Relaxed point defects in Rh4GeAs3 (Pm)

Each is one defect in a periodic cell, named by the atoms that it adds and removes. Nearby atoms may have rearranged, and its site needn't be the most stable one. Unless it was free, the lattice is the bulk crystal's, which may come from another functional.

One interstitial He atom (As6Ge2HeRh8), relaxed in r2SCAN with the lattice free:
17
Lattice="5.5876 7.3537 -6.1794 11.1675 11.0305 -6.1845 -5.5876 -14.7073 6.1794" pbc="T T T"
Rh 14.003 12.868 -9.34
As 12.206 9.191 -7.674
He 7.26 5.515 -5.561
As 9.585 5.515 -5.594
As 9.6 9.191 -5.548
As 7.371 3.589 -4.44
As 7.371 7.44 -4.44
Rh 5.638 1.838 -3.806
Rh 5.62 5.515 -3.716
Ge 4.533 0.006 -2.47
Ge 4.533 3.669 -2.47
As 6.721 -1.839 -1.417
Rh 2.877 -3.744 -0.687
Rh 2.877 0.066 -0.687
Rh 0.076 -3.725 -0.048
Rh 0.076 0.047 -0.048
Rh -2.76 -9.193 3.097

One interstitial O atom (As24Ge8ORh32), relaxed in r2SCAN with the lattice free:
65
Lattice="-5.5838 -7.2822 -6.1602 5.5838 -7.2822 6.1603 -5.5966 7.2822 6.1681" pbc="T T T"
Rh -5.611 -5.43 -3.741
Ge -6.686 -3.639 -2.408
O -2.411 -3.639 -2.323
As -4.523 -5.5 -1.38
As -4.523 -1.777 -1.38
Rh -2.795 -7.281 -0.67
Rh -2.925 -3.639 -0.266
Rh -5.644 -3.639 -0.055
Rh -5.566 -7.304 -0.028
As -1.68 -9.094 0.639
As -1.675 -5.47 0.696
As -7.252 -1.815 0.653
As -1.675 -1.807 0.696
As -3.856 -7.257 1.716
As -9.467 -0.055 1.685
As -3.856 -0.02 1.716
As -3.915 -3.639 1.843
Rh -0.027 -9.13 2.419
Rh -5.588 -5.468 2.428
Rh 0.018 -5.465 2.418
Rh -5.588 -1.809 2.428
Rh 0.018 -1.812 2.418
Rh -5.55 1.77 2.382
Rh -8.464 1.704 2.864
Rh -2.797 -9.102 3.027
Rh -2.797 1.825 3.027
Rh -2.8 -5.486 3.108
Rh -8.394 -1.847 3.053
Rh -2.8 -1.791 3.108
Ge -1.078 -7.298 3.738
Ge -6.686 -3.639 3.73
Ge -1.101 -3.639 3.719
Ge -6.708 0.012 3.718
Ge -1.078 0.021 3.738
Ge -6.232 3.644 3.747
As -4.535 -5.471 4.79
As 1.072 -5.452 4.77
As -4.535 -1.806 4.79
As 1.072 -1.826 4.77
As -4.48 1.787 4.788
As -4.48 5.5 4.788
Rh -2.787 -7.291 5.496
Rh 2.789 -7.278 5.491
Rh -2.794 -3.639 5.47
Rh 2.784 -3.639 5.484
Rh -2.787 0.014 5.496
Rh -2.824 3.644 5.509
Rh 0.018 -7.255 6.132
Rh -5.615 -3.639 6.107
Rh 0.013 -3.639 6.138
Rh -5.599 0.013 6.14
Rh -5.591 3.644 6.151
As -1.687 -5.453 6.801
As 3.904 -5.466 6.8
As -1.687 -1.824 6.801
As -1.669 1.82 6.814
As -3.933 -3.639 7.8
As 1.747 -3.639 7.841
As -3.883 0.06 7.845
As -3.863 3.644 7.884
Rh 0.034 -1.765 8.542
Rh -2.88 -1.699 9.024
Rh -2.81 1.852 9.213
Ge -1.125 -0.007 9.878
Rh -0.016 -0.008 12.301
